Relaxed structures from a DFT study of a free-standing (001) film of 12 cation layers cut from polar orthorhombic (Pca21) HfO2; polar axis c, with 1 × (OH⁻ added on the positive face and H⁺ added on the negative face) per 26 Å² cell

They can include metastable forms, forms that only their symmetry keeps from distorting, and reference structures, such as a clean host or a free molecule. Many lattices were held, and may come from another functional. Learned potentials proposed many of the starting structures, and made any amorphous part.

A film (2 H, 24 Hf and 49 O atoms), relaxed in r2SCAN+rVV10:
75
Lattice="5.0147 0 0 0 5.2247 0 0 0 44.8" pbc="T T F"
H 1.416 2.069 6.982
O 2.134 1.403 7.087
O 0.332 3.307 7.707
O 4.388 0.532 8.15
Hf 3.705 2.345 8.354
Hf 1.171 5.077 8.367
O 2.656 3.871 9.341
O 2.185 1.268 9.599
O 4.518 2.051 10.293
O 0.42 4.596 10.292
Hf 3.633 0.187 10.747
Hf 1.335 2.784 10.812
O 2.731 3.967 11.973
O 2.282 1.354 12.059
O 4.605 0.641 12.662
O 0.419 3.249 12.71
Hf 3.675 2.421 13.284
Hf 1.337 5.047 13.281
O 2.726 3.853 14.523
O 2.289 1.237 14.551
O 4.624 1.94 15.159
O 0.39 4.559 15.164
Hf 3.667 0.169 15.792
Hf 1.345 2.783 15.784
O 2.717 3.978 17.048
O 2.289 1.369 17.057
O 4.626 0.666 17.664
O 0.379 3.278 17.657
Hf 3.666 2.434 18.3
Hf 1.341 5.046 18.298
O 2.289 1.233 19.568
O 2.716 3.847 19.564
O 4.629 1.935 20.169
O 0.376 4.545 20.168
Hf 3.666 0.168 20.81
Hf 1.341 2.78 20.811
O 2.29 1.368 22.079
O 2.716 3.981 22.077
O 4.631 0.669 22.679
O 0.376 3.281 22.678
Hf 3.666 2.434 23.323
Hf 1.341 5.046 23.322
O 2.291 1.233 24.591
O 2.716 3.846 24.589
O 4.631 1.933 25.191
O 0.375 4.544 25.191
Hf 3.666 0.168 25.835
Hf 1.343 2.78 25.835
O 2.291 1.369 27.107
O 2.716 3.982 27.101
O 4.631 0.669 27.705
O 0.376 3.283 27.703
Hf 3.67 2.434 28.35
Hf 1.34 5.046 28.348
O 2.289 1.234 29.621
O 2.714 3.847 29.608
O 4.634 1.934 30.219
O 0.374 4.544 30.224
Hf 3.656 0.165 30.859
Hf 1.354 2.78 30.863
O 2.709 3.985 32.117
O 2.29 1.373 32.151
O 4.618 0.668 32.728
O 0.375 3.283 32.735
Hf 3.715 2.413 33.416
Hf 1.313 5.056 33.364
O 2.688 3.869 34.563
O 2.264 1.234 34.656
O 4.646 1.927 35.336
O 0.297 4.526 35.29
Hf 3.515 0.099 35.898
Hf 1.459 2.835 35.856
O 2.57 4.045 37.059
O 2.407 1.48 37.2
H 2.825 2.091 37.818

A film (2 H, 24 Hf and 49 O atoms), relaxed in r2SCAN+rVV10:
75
Lattice="5.0147 0 0 0 5.2247 0 0 0 44.8" pbc="T T F"
H 1.413 2.077 7.007
O 2.131 1.411 7.111
O 0.329 3.313 7.733
O 4.385 0.539 8.174
Hf 3.702 2.352 8.379
Hf 1.168 5.084 8.392
O 2.654 3.877 9.366
O 2.182 1.275 9.624
O 4.516 2.057 10.318
O 0.417 4.602 10.316
Hf 3.631 0.194 10.772
Hf 1.333 2.791 10.838
O 2.73 3.974 11.999
O 2.281 1.361 12.084
O 4.605 0.648 12.687
O 0.418 3.257 12.736
Hf 3.675 2.428 13.31
Hf 1.337 5.054 13.308
O 2.291 1.243 14.579
O 2.727 3.859 14.552
O 4.627 1.946 15.186
O 0.391 4.565 15.192
Hf 3.669 0.176 15.821
Hf 1.347 2.79 15.814
O 2.293 1.376 17.088
O 2.721 3.986 17.08
O 4.631 0.674 17.695
O 0.382 3.287 17.689
Hf 3.671 2.442 18.333
Hf 1.345 5.054 18.332
O 2.295 1.241 19.603
O 2.722 3.855 19.599
O 4.637 1.943 20.204
O 0.381 4.554 20.203
Hf 3.672 0.178 20.848
Hf 1.348 2.789 20.848
O 2.299 1.379 22.119
O 2.723 3.991 22.117
O 4.64 0.681 22.719
O 0.384 3.293 22.719
Hf 3.674 2.445 23.364
Hf 1.35 5.058 23.365
O 2.3 1.245 24.635
O 2.725 3.858 24.633
O 4.641 1.945 25.236
O 0.384 4.556 25.236
Hf 3.675 0.18 25.881
Hf 1.353 2.792 25.881
O 2.726 3.993 27.15
O 2.301 1.381 27.152
O 4.642 0.682 27.752
O 0.387 3.295 27.752
Hf 3.68 2.446 28.399
Hf 1.351 5.059 28.398
O 2.302 1.246 29.668
O 2.728 3.86 29.661
O 4.646 1.946 30.27
O 0.386 4.559 30.275
Hf 3.667 0.179 30.911
Hf 1.364 2.793 30.913
O 2.304 1.385 32.193
O 2.725 3.996 32.175
O 4.629 0.685 32.792
O 0.388 3.297 32.781
Hf 1.323 5.065 33.423
Hf 3.718 2.437 33.461
O 2.705 3.881 34.626
O 2.285 1.268 34.687
O 0.315 4.532 35.333
O 4.648 1.95 35.424
Hf 3.532 0.134 35.915
Hf 1.48 2.859 35.955
O 2.544 4.124 37.113
O 2.342 1.447 37.265
H 1.949 0.741 37.793

A film (2 H, 24 Hf and 49 O atoms), relaxed in r2SCAN+rVV10:
75
Lattice="5.0147 0 0 0 5.2247 0 0 0 44.6" pbc="T T F"
O 2.06 1.401 6.98
H 0.905 2.578 7.058
O 0.26 3.283 7.374
O 4.384 0.486 8.017
Hf 3.531 2.244 8.105
Hf 1.21 5.143 8.144
O 2.61 3.834 9.08
O 2.17 1.241 9.44
O 4.5 2.046 10.093
O 0.43 4.579 10.099
Hf 3.667 0.178 10.555
Hf 1.299 2.782 10.635
O 2.733 3.962 11.766
O 2.283 1.349 11.871
O 4.612 0.638 12.462
O 0.419 3.248 12.524
Hf 3.669 2.418 13.083
Hf 1.349 5.049 13.084
O 2.73 3.853 14.323
O 2.294 1.236 14.357
O 4.627 1.939 14.961
O 0.396 4.56 14.97
Hf 3.673 0.168 15.597
Hf 1.346 2.783 15.587
O 2.292 1.369 16.861
O 2.721 3.978 16.851
O 4.63 0.665 17.469
O 0.382 3.278 17.461
Hf 3.669 2.434 18.104
Hf 1.345 5.046 18.102
O 2.293 1.233 19.372
O 2.719 3.847 19.368
O 4.633 1.935 19.974
O 0.379 4.545 19.972
Hf 3.67 0.168 20.616
Hf 1.345 2.78 20.616
O 2.295 1.369 21.885
O 2.72 3.981 21.883
O 4.635 0.67 22.486
O 0.38 3.282 22.485
Hf 3.67 2.435 23.129
Hf 1.345 5.047 23.129
O 2.295 1.234 24.398
O 2.72 3.847 24.396
O 4.635 1.935 24.999
O 0.38 4.546 24.998
Hf 3.67 0.169 25.642
Hf 1.347 2.781 25.642
O 2.295 1.371 26.913
O 2.72 3.983 26.908
O 4.635 0.671 27.512
O 0.38 3.285 27.51
Hf 3.674 2.436 28.157
Hf 1.344 5.048 28.155
O 2.294 1.236 29.428
O 2.72 3.849 29.416
O 4.639 1.936 30.026
O 0.379 4.547 30.031
Hf 3.661 0.167 30.665
Hf 1.359 2.782 30.67
O 2.715 3.987 31.925
O 2.296 1.376 31.957
O 4.625 0.671 32.534
O 0.382 3.285 32.541
Hf 3.721 2.415 33.223
Hf 1.319 5.058 33.171
O 2.694 3.871 34.37
O 2.271 1.236 34.462
O 4.653 1.93 35.142
O 0.302 4.528 35.096
Hf 3.521 0.102 35.705
Hf 1.464 2.837 35.662
O 2.575 4.048 36.866
O 2.415 1.483 37.006
H 2.835 2.099 37.62
